Relaxed structures from a DFT study of B on Ge's site at the 30° Shockley partial in Ge (Fd-3m)

They can include metastable forms and reference structures, such as a clean host or a free molecule. Learned potentials proposed many of the starting structures, and made any amorphous part.

The defect in the dipole's cell (BGe575, charge -1), relaxed in r2SCAN:
576
Lattice="21.4749 -19.7064 0.976 20.3655 19.7064 -0.8394 0 0 16.0607" pbc="T T T"
Ge 12.514 9.425 -0.34
Ge 28.776 10.248 -0.279
Ge 17.228 6.145 -0.164
Ge 26.504 6.956 -0.185
Ge 19.528 9.416 -0.15
Ge 26.477 9.406 -0.197
Ge 14.854 10.239 -0.218
Ge 14.878 12.711 -0.194
Ge 21.952 2.86 -0.055
Ge 31.295 3.603 -0.055
Ge 17.283 3.687 -0.096
Ge 24.257 3.683 -0.08
Ge 24.197 6.137 -0.136
Ge 19.551 6.957 -0.136
Ge 21.849 10.232 -0.146
Ge 21.854 12.691 -0.115
Ge 17.22 13.519 -0.126
Ge 24.17 13.511 -0.143
Ge 24.204 15.969 -0.076
Ge 17.276 15.981 -0.047
Ge 19.618 16.809 -0.022
Ge 19.749 -0.417 0.084
Ge 15.201 0.405 0.071
Ge 22.047 0.404 0.06
Ge 12.935 -0.43 0.152
Ge 12.97 -2.901 0.286
Ge 26.895 -2.857 0.265
Ge 29.33 -6.942 0.422
Ge 10.748 -6.304 0.461
Ge 31.663 -6.08 0.524
Ge 10.741 -3.897 0.459
Ge 31.667 -3.584 0.459
Ge 8.412 -7.028 0.584
Ge 6.141 -2.898 0.702
Ge 34.021 -2.784 0.878
Ge 6.2 -0.411 0.878
Ge 3.944 0.427 0.977
Ge 41.288 -0.424 1.111
Ge 39.004 0.419 1.171
Ge 4.226 2.887 1.204
Ge 34.208 -0.316 1.33
Ge 6.597 3.688 1.282
Ge 6.645 6.156 1.368
Ge 34.269 3.681 1.545
Ge 34.542 6.131 1.549
Ge 8.995 6.943 1.578
Ge 11.346 10.275 1.638
B 32.261 3.011 1.746
Ge 13.713 6.138 1.745
Ge 29.972 7.008 1.673
Ge 29.945 9.444 1.696
Ge 9.598 -0.654 1.793
Ge 11.434 2.811 1.752
Ge 13.756 3.671 1.831
Ge 27.681 6.147 1.806
Ge 16.042 6.96 1.827
Ge 16.03 9.425 1.805
Ge 25.318 10.223 1.82
Ge 25.315 12.673 1.845
Ge 18.464 2.863 1.937
Ge 25.429 2.868 1.928
Ge 20.778 3.68 1.941
Ge 27.725 3.69 1.863
Ge 20.718 6.136 1.882
Ge 23.032 6.953 1.872
Ge 23.006 9.407 1.859
Ge 18.36 10.237 1.854
Ge 18.374 12.7 1.885
Ge 20.702 13.517 1.902
Ge 30.166 -0.316 2.004
Ge 25.555 0.411 2.013
Ge 20.751 15.977 1.978
Ge 23.074 16.806 1.957
Ge 16.289 -0.42 2.133
Ge 23.256 -0.417 2.056
Ge 11.748 0.383 2.133
Ge 18.589 0.408 2.09
Ge 18.746 -16.813 2.197
Ge 21.072 -15.986 2.174
Ge 21.131 -13.527 2.249
Ge 21.069 -3.695 2.207
Ge 16.422 -2.876 2.224
Ge 23.382 -2.873 2.21
Ge 32.24 0.939 2.245
Ge 16.483 -12.727 2.311
Ge 23.459 -12.706 2.264
Ge 16.505 -10.267 2.335
Ge 23.481 -10.243 2.295
Ge 18.819 -9.436 2.293
Ge 25.812 -9.423 2.342
Ge 18.807 -6.977 2.279
Ge 25.808 -6.955 2.321
Ge 14.172 -6.166 2.347
Ge 21.121 -6.153 2.267
Ge 14.13 -3.712 2.292
Ge 28.113 -3.646 2.315
Ge 28.139 -6.121 2.401
Ge 9.582 -3.011 2.433
Ge 30.438 -2.761 2.39
Ge 30.492 -10.276 2.508
Ge 11.896 -9.462 2.46
Ge 11.882 -7.024 2.481
Ge 32.842 -6.944 2.566
Ge 7.258 -6.222 2.612
Ge 7.277 -3.782 2.655
Ge 35.189 -6.149 2.774
Ge 7.576 0.374 2.802
Ge 35.227 -3.677 2.856
Ge 37.6 -2.89 2.942
Ge 2.826 -0.427 2.978
Ge 0.541 0.415 3.039
Ge 37.874 -0.432 3.165
Ge 35.617 0.41 3.255
Ge 7.797 2.824 3.271
Ge 35.629 2.896 3.419
Ge 31.246 3.805 3.459
Ge 10.175 6.083 3.623
Ge 33.421 7.009 3.56
Ge 10.171 3.585 3.685
Ge 31.109 6.22 3.661
Ge 12.511 6.941 3.724
Ge 12.514 9.427 3.676
Ge 28.794 10.23 3.734
Ge 28.961 2.909 3.83
Ge 26.516 6.961 3.819
Ge 26.483 9.412 3.815
Ge 14.851 10.247 3.798
Ge 14.869 12.722 3.824
Ge 14.952 2.855 3.884
Ge 17.276 3.679 3.923
Ge 24.264 3.682 3.931
Ge 17.221 6.14 3.853
Ge 24.208 6.138 3.876
Ge 19.545 6.955 3.881
Ge 19.527 9.415 3.864
Ge 21.849 10.233 3.869
Ge 21.861 12.693 3.898
Ge 17.212 13.522 3.896
Ge 24.181 13.511 3.87
Ge 24.225 15.971 3.935
Ge 28.918 0.44 3.971
Ge 21.96 2.862 3.959
Ge 17.261 15.984 3.977
Ge 19.6 16.809 3.999
Ge 19.799 -0.414 4.087
Ge 26.657 -0.405 4.067
Ge 15.075 0.402 4.121
Ge 22.098 0.407 4.062
Ge 22.207 -16.817 4.172
Ge 17.581 -15.984 4.211
Ge 24.55 -15.988 4.195
Ge 17.596 -3.697 4.231
Ge 24.569 -3.691 4.24
Ge 19.899 -2.87 4.203
Ge 12.767 -0.455 4.232
Ge 17.657 -13.529 4.293
Ge 24.614 -13.526 4.274
Ge 19.974 -12.707 4.265
Ge 26.955 -12.713 4.34
Ge 19.988 -10.248 4.296
Ge 22.309 -9.427 4.299
Ge 15.345 -6.976 4.342
Ge 22.294 -6.968 4.283
Ge 17.65 -6.152 4.288
Ge 24.617 -6.149 4.311
Ge 12.972 -2.903 4.309
Ge 26.884 -2.852 4.278
Ge 13.067 -10.27 4.435
Ge 26.985 -10.241 4.364
Ge 15.363 -9.426 4.35
Ge 29.337 -6.94 4.434
Ge 29.324 -9.426 4.485
Ge 10.701 -6.175 4.486
Ge 31.674 -6.083 4.532
Ge 10.683 -3.712 4.492
Ge 31.693 -3.588 4.464
Ge 8.409 -7.028 4.603
Ge 6.185 -2.928 4.709
Ge 6.397 -0.46 4.824
Ge 32.315 0.687 4.841
Ge 34.076 -2.843 4.873
Ge 4.094 0.406 4.941
Ge 34.425 -0.408 5.23
Ge 41.213 -0.424 5.169
Ge 38.924 0.414 5.239
Ge 4.247 2.877 5.206
Ge 6.61 3.679 5.277
Ge 6.653 6.15 5.371
Ge 32.28 3.023 5.541
Ge 34.582 3.774 5.484
Ge 34.586 6.211 5.544
Ge 9 6.941 5.588
Ge 29.976 6.974 5.713
Ge 29.955 9.42 5.726
Ge 11.345 10.276 5.653
Ge 11.403 2.793 5.783
Ge 27.758 3.7 5.838
Ge 13.702 6.125 5.765
Ge 27.674 6.15 5.824
Ge 16.035 6.952 5.843
Ge 16.027 9.419 5.817
Ge 25.319 10.219 5.835
Ge 30.29 -0.338 5.89
Ge 18.47 2.864 5.95
Ge 25.453 2.87 5.935
Ge 13.738 3.653 5.852
Ge 20.722 6.137 5.894
Ge 23.036 6.951 5.882
Ge 23.006 9.406 5.872
Ge 18.36 10.232 5.868
Ge 18.379 12.694 5.896
Ge 25.31 12.669 5.867
Ge 20.707 13.515 5.914
Ge 20.782 3.681 5.954
Ge 20.758 15.975 5.984
Ge 23.084 16.806 5.963
Ge 16.328 -0.421 6.098
Ge 23.238 -0.414 6.103
Ge 18.618 0.409 6.071
Ge 25.531 0.415 6.073
Ge 18.716 -16.816 6.205
Ge 21.051 -15.987 6.189
Ge 21.071 -3.689 6.224
Ge 16.427 -2.878 6.23
Ge 23.383 -2.869 6.227
Ge 21.123 -13.528 6.265
Ge 16.524 -12.684 6.317
Ge 23.451 -12.704 6.281
Ge 16.525 -10.236 6.348
Ge 23.479 -10.241 6.31
Ge 18.835 -9.419 6.31
Ge 18.813 -6.964 6.299
Ge 25.81 -6.955 6.334
Ge 21.126 -6.146 6.285
Ge 14.136 -3.716 6.312
Ge 28.113 -3.649 6.322
Ge 11.573 0.357 6.257
Ge 11.899 -9.469 6.444
Ge 25.811 -9.422 6.359
Ge 11.887 -7.032 6.444
Ge 14.179 -6.171 6.354
Ge 28.142 -6.124 6.41
Ge 30.446 -2.777 6.384
Ge 30.493 -10.278 6.522
Ge 32.836 -6.943 6.586
Ge 7.251 -6.229 6.635
Ge 9.549 -3.001 6.583
Ge 7.255 -3.792 6.705
Ge 35.181 -6.152 6.804
Ge 35.221 -3.681 6.9
Ge 2.891 -0.424 6.933
Ge 7.389 0.411 6.927
Ge 37.581 -2.883 6.972
Ge 0.603 0.415 7.006
Ge 37.724 -0.413 7.234
Ge 9.527 -0.649 7.258
Ge 35.418 0.452 7.343
Ge 7.758 2.845 7.305
Ge 35.642 2.918 7.483
Ge 10.164 6.086 7.642
Ge 33.436 7.008 7.582
Ge 10.15 3.591 7.707
Ge 31.171 3.703 7.673
Ge 31.143 6.16 7.7
Ge 12.504 6.94 7.74
Ge 12.513 9.425 7.69
Ge 28.785 10.23 7.743
Ge 26.507 6.954 7.838
Ge 26.48 9.403 7.831
Ge 14.853 10.238 7.813
Ge 14.878 12.708 7.836
Ge 29.096 0.45 7.931
Ge 14.969 2.854 7.896
Ge 28.884 2.897 7.868
Ge 17.285 3.687 7.936
Ge 24.273 3.682 7.939
Ge 17.228 6.146 7.867
Ge 24.2 6.136 7.892
Ge 19.552 6.957 7.896
Ge 19.529 9.416 7.88
Ge 21.85 10.231 7.885
Ge 21.854 12.691 7.916
Ge 17.219 13.518 7.904
Ge 24.171 13.509 7.889
Ge 21.964 2.861 7.971
Ge 17.277 15.98 7.983
Ge 24.204 15.967 7.955
Ge 19.617 16.808 8.008
Ge 19.754 -0.415 8.114
Ge 26.784 -0.405 8.051
Ge 15.201 0.404 8.102
Ge 22.055 0.405 8.088
Ge 22.215 -16.817 8.175
Ge 24.558 -15.991 8.196
Ge 17.589 -3.692 8.249
Ge 19.893 -2.87 8.219
Ge 12.935 -0.43 8.183
Ge 17.601 -15.986 8.25
Ge 17.653 -13.525 8.313
Ge 24.619 -13.529 8.281
Ge 19.972 -12.706 8.284
Ge 26.96 -12.723 8.349
Ge 19.992 -10.245 8.312
Ge 22.312 -9.425 8.315
Ge 22.301 -6.964 8.298
Ge 17.641 -6.149 8.305
Ge 24.624 -6.145 8.325
Ge 24.575 -3.684 8.254
Ge 12.97 -2.902 8.317
Ge 26.898 -2.857 8.291
Ge 26.985 -10.25 8.377
Ge 15.361 -9.429 8.368
Ge 15.335 -6.979 8.361
Ge 13.052 -10.251 8.451
Ge 29.323 -9.43 8.499
Ge 29.329 -6.944 8.451
Ge 10.75 -6.307 8.491
Ge 10.741 -3.9 8.49
Ge 31.667 -3.584 8.485
Ge 8.416 -7.041 8.611
Ge 31.663 -6.083 8.552
Ge 6.142 -2.901 8.734
Ge 34.037 -2.827 8.907
Ge 6.199 -0.413 8.909
Ge 3.941 0.426 9.006
Ge 41.283 -0.425 9.14
Ge 38.997 0.417 9.199
Ge 4.218 2.886 9.233
Ge 6.592 3.687 9.312
Ge 34.256 -0.378 9.377
Ge 6.642 6.155 9.398
Ge 34.559 3.767 9.541
Ge 34.581 6.205 9.577
Ge 8.993 6.941 9.608
Ge 29.968 6.999 9.712
Ge 29.949 9.438 9.731
Ge 11.345 10.273 9.668
Ge 9.598 -0.656 9.825
Ge 11.434 2.81 9.783
Ge 32.254 3.006 9.764
Ge 13.713 6.138 9.775
Ge 27.675 6.15 9.838
Ge 16.029 9.426 9.836
Ge 13.755 3.671 9.861
Ge 27.729 3.697 9.892
Ge 20.723 6.135 9.912
Ge 16.042 6.96 9.857
Ge 23.038 6.95 9.903
Ge 23.009 9.405 9.889
Ge 18.36 10.237 9.884
Ge 25.323 10.219 9.85
Ge 18.374 12.699 9.916
Ge 25.318 12.67 9.875
Ge 20.701 13.517 9.933
Ge 30.096 -0.386 10.043
Ge 25.566 0.41 10.041
Ge 18.473 2.864 9.967
Ge 25.435 2.866 9.956
Ge 20.791 3.679 9.971
Ge 20.75 15.976 10.008
Ge 23.073 16.805 9.987
Ge 23.264 -0.415 10.086
Ge 18.592 0.409 10.119
Ge 18.752 -16.817 10.228
Ge 21.075 -15.988 10.205
Ge 21.073 -3.689 10.237
Ge 23.386 -2.87 10.24
Ge 16.291 -0.419 10.163
Ge 11.747 0.382 10.163
Ge 21.13 -13.528 10.28
Ge 16.522 -12.689 10.341
Ge 23.457 -12.71 10.294
Ge 23.478 -10.247 10.326
Ge 18.835 -9.42 10.324
Ge 18.814 -6.965 10.309
Ge 21.127 -6.146 10.297
Ge 14.13 -3.712 10.322
Ge 28.089 -3.676 10.345
Ge 16.424 -2.876 10.255
Ge 16.524 -10.239 10.365
Ge 25.808 -9.432 10.372
Ge 25.799 -6.967 10.351
Ge 14.174 -6.167 10.378
Ge 28.128 -6.143 10.431
Ge 30.408 -2.814 10.422
Ge 32.242 0.65 10.403
Ge 30.491 -10.278 10.538
Ge 11.9 -9.466 10.491
Ge 11.883 -7.027 10.512
Ge 9.582 -3.014 10.464
Ge 32.84 -6.946 10.597
Ge 7.263 -6.234 10.642
Ge 7.279 -3.79 10.685
Ge 35.19 -6.161 10.81
Ge 7.575 0.374 10.831
Ge 35.234 -3.694 10.897
Ge 37.604 -2.895 10.976
Ge 2.824 -0.427 11.007
Ge 0.539 0.415 11.068
Ge 37.887 -0.436 11.204
Ge 35.63 0.401 11.304
Ge 7.795 2.823 11.3
Ge 35.685 2.886 11.499
Ge 33.431 7.003 11.61
Ge 10.169 3.584 11.714
Ge 10.174 6.082 11.653
Ge 31.096 6.276 11.738
Ge 12.514 9.426 11.707
Ge 31.117 3.869 11.782
Ge 12.51 6.94 11.754
Ge 26.485 9.41 11.849
Ge 14.851 10.246 11.832
Ge 28.8 10.216 11.777
Ge 14.954 2.854 11.913
Ge 28.881 2.89 11.905
Ge 17.222 6.139 11.882
Ge 24.212 6.135 11.909
Ge 19.547 6.954 11.91
Ge 26.519 6.959 11.859
Ge 19.528 9.414 11.894
Ge 21.85 10.232 11.898
Ge 14.87 12.72 11.861
Ge 21.861 12.692 11.927
Ge 17.212 13.52 11.928
Ge 24.181 13.51 11.899
Ge 28.912 0.419 12.028
Ge 21.972 2.862 11.993
Ge 17.279 3.679 11.951
Ge 24.281 3.68 11.972
Ge 17.262 15.982 12.012
Ge 24.225 15.97 11.964
Ge 19.601 16.809 12.031
Ge 19.801 -0.412 12.116
Ge 26.646 -0.413 12.107
Ge 22.101 0.407 12.092
Ge 22.2 -16.818 12.21
Ge 24.545 -15.989 12.229
Ge 19.9 -2.869 12.233
Ge 15.076 0.401 12.15
Ge 17.622 -15.983 12.264
Ge 17.662 -13.526 12.331
Ge 24.611 -13.527 12.306
Ge 19.978 -12.705 12.298
Ge 19.99 -10.246 12.328
Ge 22.31 -9.428 12.33
Ge 22.293 -6.969 12.315
Ge 17.651 -6.151 12.318
Ge 24.615 -6.154 12.342
Ge 17.597 -3.696 12.262
Ge 24.564 -3.695 12.273
Ge 12.972 -2.905 12.339
Ge 26.878 -2.861 12.312
Ge 12.768 -0.457 12.262
Ge 26.953 -12.716 12.371
Ge 26.983 -10.245 12.395
Ge 15.366 -9.425 12.384
Ge 15.346 -6.975 12.374
Ge 13.068 -10.272 12.468
Ge 29.323 -9.431 12.517
Ge 29.333 -6.947 12.467
Ge 10.702 -6.179 12.518
Ge 10.683 -3.715 12.522
Ge 31.685 -3.596 12.5
Ge 8.412 -7.038 12.637
Ge 31.672 -6.09 12.565
Ge 6.185 -2.93 12.736
Ge 34.073 -2.85 12.903
Ge 6.397 -0.461 12.853
Ge 4.094 0.406 12.97
Ge 32.314 0.656 12.975
Ge 41.221 -0.424 13.202
Ge 4.248 2.876 13.237
Ge 34.446 -0.42 13.289
Ge 38.935 0.415 13.276
Ge 6.61 3.679 13.307
Ge 6.653 6.15 13.403
Ge 34.57 3.761 13.535
Ge 34.581 6.2 13.597
Ge 9 6.94 13.619
Ge 32.274 2.988 13.744
Ge 11.345 10.276 13.685
Ge 11.403 2.793 13.812
Ge 13.702 6.125 13.795
Ge 29.978 6.974 13.806
Ge 16.027 9.418 13.849
Ge 29.954 9.42 13.784
Ge 13.739 3.653 13.88
Ge 27.756 3.699 13.933
Ge 20.722 6.136 13.924
Ge 27.675 6.149 13.866
Ge 16.035 6.951 13.872
Ge 23.036 6.951 13.913
Ge 23.006 9.405 13.902
Ge 18.36 10.231 13.898
Ge 25.318 10.219 13.866
Ge 18.38 12.693 13.927
Ge 25.31 12.669 13.896
Ge 20.707 13.515 13.943
Ge 30.267 -0.359 13.961
Ge 18.47 2.863 13.978
Ge 25.451 2.869 13.995
Ge 20.782 3.68 13.983
Ge 20.759 15.975 14.015
Ge 23.086 16.806 13.993
Ge 16.327 -0.422 14.128
Ge 23.231 -0.416 14.136
Ge 18.618 0.408 14.101
Ge 25.522 0.412 14.112
Ge 21.05 -15.988 14.237
Ge 18.715 -16.816 14.272
Ge 21.122 -13.528 14.302
Ge 23.45 -12.705 14.314
Ge 23.477 -10.243 14.343
Ge 18.833 -9.422 14.341
Ge 18.811 -6.967 14.33
Ge 21.123 -6.148 14.316
Ge 14.136 -3.717 14.343
Ge 21.069 -3.691 14.256
Ge 16.427 -2.878 14.261
Ge 23.38 -2.871 14.26
Ge 11.574 0.357 14.286
Ge 16.519 -12.691 14.354
Ge 16.522 -10.241 14.381
Ge 25.809 -9.426 14.391
Ge 25.806 -6.959 14.366
Ge 14.178 -6.172 14.387
Ge 28.138 -6.13 14.442
Ge 28.104 -3.659 14.356
Ge 30.436 -2.796 14.424
Ge 11.898 -9.472 14.481
Ge 11.887 -7.035 14.476
Ge 30.493 -10.278 14.554
Ge 32.836 -6.942 14.62
Ge 9.549 -3.001 14.613
Ge 7.25 -6.228 14.663
Ge 7.254 -3.79 14.733
Ge 35.179 -6.145 14.84
Ge 35.213 -3.67 14.942
Ge 37.579 -2.881 15.004
Ge 2.895 -0.425 14.965
Ge 0.609 0.416 15.039
Ge 7.389 0.411 14.956
Ge 9.528 -0.648 15.287
Ge 37.738 -0.412 15.268
Ge 7.761 2.846 15.335
Ge 35.442 0.457 15.388
Ge 35.568 2.926 15.58
Ge 33.423 7.001 15.631
Ge 10.152 3.591 15.737
Ge 10.165 6.086 15.672
Ge 31.158 6.083 15.768
Ge 12.505 6.941 15.771
Ge 14.967 2.854 15.925
Ge 28.945 2.903 15.941
Ge 29.073 0.453 15.987
Ge 26.771 -0.407 16.087
Ge 22.223 -16.817 16.213
Ge 24.564 -15.99 16.23
Ge 17.55 -15.99 16.306
Ge 24.621 -13.528 16.313
Ge 19.965 -12.71 16.318
Ge 19.987 -10.25 16.345
Ge 22.308 -9.427 16.347
Ge 22.298 -6.967 16.33
Ge 17.638 -6.153 16.336
Ge 17.587 -3.696 16.28
Ge 24.573 -3.687 16.287
Ge 19.89 -2.873 16.251
Ge 17.644 -13.533 16.352
Ge 26.962 -12.721 16.381
Ge 26.986 -10.248 16.409
Ge 15.356 -9.436 16.401
Ge 15.333 -6.984 16.392
Ge 24.621 -6.147 16.356
Ge 13.049 -10.258 16.484
Ge 29.323 -9.428 16.531
